Relaxed surfaces of Sc2Au (Pnma)

Miller indices refer to the conventional cell with roughly a = 6.6 Å, b = 4.7 Å, c = 8.4 Å. A slab's termination, or an adsorbate's site, needn't be the most stable one. Unless it was free, the lattice is the bulk crystal's, which may come from another functional.

A (100) slab with Sc2 beyond the crystal's formula (Au8Sc18), relaxed in r2SCAN:
26
Lattice="4.6714 0 0 0 8.334 0 0 0 28.2142" pbc="T T F"
Sc 3.504 1.644 7.724
Sc 1.168 6.475 7.825
Au 3.504 4.999 8.833
Sc 1.168 3.48 8.91
Au 1.168 0.686 8.964
Sc 3.504 7.609 9.794
Sc 3.504 2.642 10.816
Sc 1.168 5.748 10.977
Sc 1.168 0.675 11.793
Au 1.168 3.393 12.339
Au 3.504 7.521 12.474
Sc 3.504 4.845 13.165
Sc 3.504 1.52 14.015
Sc 1.168 6.814 14.199
Sc 1.168 3.489 15.05
Au 1.168 0.813 15.741
Au 3.504 4.941 15.875
Sc 3.504 7.659 16.421
Sc 3.504 2.586 17.237
Sc 1.168 5.692 17.398
Sc 1.168 0.725 18.42
Sc 3.504 4.853 19.305
Au 3.504 7.648 19.25
Au 1.168 3.335 19.381
Sc 3.504 1.859 20.389
Sc 1.168 6.69 20.49

A (100) slab with Sc6 beyond the crystal's formula (Au12Sc30), relaxed in r2SCAN:
42
Lattice="4.6714 0 0 0 16.6679 0 0 0 26.7397" pbc="T T F"
Sc 3.504 7.782 7.526
Sc 3.504 11.04 8.446
Sc 3.504 2.595 8.607
Sc 1.168 5.752 8.664
Sc 1.168 14.309 8.725
Sc 1.168 8.99 9.463
Au 3.504 15.774 9.74
Sc 1.168 0.627 9.78
Au 1.168 11.775 9.853
Au 1.168 3.36 9.962
Au 3.504 7.419 10.111
Sc 3.504 13.198 10.707
Sc 3.504 4.774 10.772
Sc 3.504 9.805 11.614
Sc 3.504 1.454 11.709
Sc 1.168 6.78 11.85
Sc 1.168 15.053 11.878
Sc 1.168 11.787 12.605
Sc 1.168 3.443 12.76
Au 1.168 0.722 13.277
Au 1.168 9.139 13.31
Au 3.504 13.251 13.429
Au 3.504 4.952 13.454
Sc 3.504 7.643 14.017
Sc 3.504 15.931 14.094
Sc 3.504 10.898 14.828
Sc 3.504 2.62 14.915
Sc 1.168 13.926 15.042
Sc 1.168 5.677 15.124
Sc 1.168 0.64 15.989
Sc 1.168 9.045 16.001
Au 1.168 3.292 16.649
Au 3.504 7.614 16.813
Au 3.504 15.876 16.844
Au 1.168 11.612 17.006
Sc 3.504 13.128 16.975
Sc 3.504 4.849 17.288
Sc 3.504 10.127 17.987
Sc 3.504 1.627 18.105
Sc 1.168 15.098 18.155
Sc 1.168 6.911 18.264
Sc 1.168 3.676 19.24

A (100) slab with Sc2 beyond the crystal's formula (Au12Sc26), relaxed in r2SCAN:
38
Lattice="8.334 0 0 0 9.3429 0 0 0 24.9382" pbc="T T F"
Sc 2.24 1.162 7.761
Sc 6.11 3.468 7.847
Sc 6.097 8.214 7.86
Au 7.708 1.176 8.768
Sc 0.869 3.764 8.81
Sc 0.849 7.933 8.848
Au 3.575 3.302 8.913
Au 3.565 8.379 8.952
Au 7.301 5.839 9.061
Sc 4.487 5.839 9.586
Sc 4.99 1.176 9.81
Sc 1.316 1.173 10.79
Sc 6.769 3.645 10.914
Sc 6.708 8.039 10.934
Sc 1.347 5.837 11.025
Sc 3.362 3.468 11.619
Sc 3.388 8.211 11.675
Au 4.853 5.841 12.402
Au 0.712 8.189 12.414
Au 4.879 1.154 12.524
Au 0.686 3.502 12.536
Sc 7.555 1.132 13.264
Sc 7.529 5.875 13.319
Sc 5.514 3.506 13.913
Sc 2.541 1.304 14.004
Sc 2.602 5.698 14.024
Sc 5.483 8.169 14.149
Sc 0.823 8.167 15.128
Sc 0.32 3.504 15.352
Au 3.134 3.504 15.877
Au 7.732 0.964 15.987
Au 7.742 6.041 16.025
Sc 5.016 1.41 16.09
Sc 5.036 5.579 16.128
Au 3.541 8.167 16.17
Sc 1.93 1.128 17.078
Sc 1.943 5.875 17.091
Sc 6.407 8.181 17.177

A (100) slab with Sc2 beyond the crystal's formula (Au14Sc30), relaxed in r2SCAN:
44
Lattice="4.6714 0 0 0 16.6679 0 0 0 28.1019" pbc="T T F"
Au 1.168 1.34 7.822
Sc 3.504 16.427 7.963
Sc 3.504 2.648 9.018
Sc 3.504 10.853 9.323
Sc 1.168 5.98 9.39
Sc 1.168 14.163 9.416
Sc 1.168 0.665 10.319
Au 3.504 7.422 10.42
Sc 1.168 8.943 10.492
Au 3.504 15.675 10.549
Au 1.168 3.461 10.57
Au 1.168 11.699 10.622
Sc 3.504 4.821 11.368
Sc 3.504 13.085 11.48
Sc 3.504 1.378 12.31
Sc 3.504 9.731 12.413
Sc 1.168 6.664 12.549
Sc 1.168 15.03 12.564
Sc 1.168 3.375 13.268
Sc 1.168 11.708 13.416
Au 1.168 0.724 13.961
Au 1.168 8.997 13.969
Au 3.504 4.856 14.093
Au 3.504 13.198 14.184
Sc 3.504 15.889 14.733
Sc 3.504 7.53 14.788
Sc 3.504 2.506 15.502
Sc 3.504 10.856 15.586
Sc 1.168 5.528 15.691
Sc 1.168 13.916 15.792
Sc 1.168 0.668 16.677
Sc 1.168 8.914 16.676
Au 3.504 15.966 17.451
Sc 3.504 4.765 17.614
Au 3.504 7.532 17.555
Au 1.168 11.512 17.592
Au 1.168 3.257 17.67
Sc 3.504 13.182 17.779
Sc 3.504 1.791 18.666
Sc 3.504 10.025 18.729
Sc 1.168 6.637 18.807
Sc 1.168 15.199 19.043
Sc 1.168 12.337 20.16
Au 3.504 13.922 20.26

A (100) slab with Sc12 beyond the crystal's formula (Au4Sc20), relaxed in r2SCAN:
24
Lattice="4.6714 0 0 0 8.334 0 0 0 30.0157" pbc="T T F"
Sc 3.504 1.463 8.478
Sc 1.168 7.657 9.146
Sc 3.504 4.919 9.338
Sc 1.168 2.596 9.909
Sc 3.504 7.66 10.92
Sc 3.504 2.597 11.729
Sc 1.168 5.505 11.698
Sc 1.168 0.529 12.585
Au 1.168 3.229 13.323
Au 3.504 7.495 13.537
Sc 3.504 4.792 13.973
Sc 3.504 1.557 14.905
Sc 1.168 6.777 15.111
Sc 1.168 3.542 16.043
Au 1.168 0.838 16.479
Au 3.504 5.105 16.693
Sc 3.504 7.805 17.431
Sc 3.504 2.829 18.317
Sc 1.168 5.737 18.286
Sc 1.168 0.674 19.096
Sc 3.504 5.738 20.107
Sc 1.168 3.415 20.678
Sc 3.504 0.677 20.869
Sc 1.168 6.871 21.538

A (100) slab with Au5 beyond the crystal's formula (Au12Sc14), relaxed in r2SCAN:
26
Lattice="4.6714 0 0 0 8.334 0 0 0 28.2142" pbc="T T F"
Au 3.504 2.215 8.092
Sc 1.168 3.765 8.332
Au 1.168 6.651 8.527
Au 1.168 1.115 9.235
Au 3.504 5.062 9.316
Sc 3.504 7.894 9.552
Sc 3.504 2.698 10.741
Sc 1.168 5.727 10.998
Sc 1.168 0.647 11.869
Au 1.168 3.351 12.449
Au 3.504 7.531 12.369
Sc 3.504 4.856 13.113
Sc 3.504 1.517 13.987
Sc 1.168 6.817 14.227
Sc 1.168 3.478 15.101
Au 1.168 0.803 15.846
Au 3.504 4.983 15.766
Sc 3.504 7.687 16.345
Sc 3.504 2.607 17.216
Sc 1.168 5.636 17.473
Sc 1.168 0.44 18.662
Au 1.168 3.272 18.898
Au 3.504 7.219 18.979
Au 3.504 1.683 19.688
Sc 3.504 4.569 19.882
Au 1.168 6.119 20.122
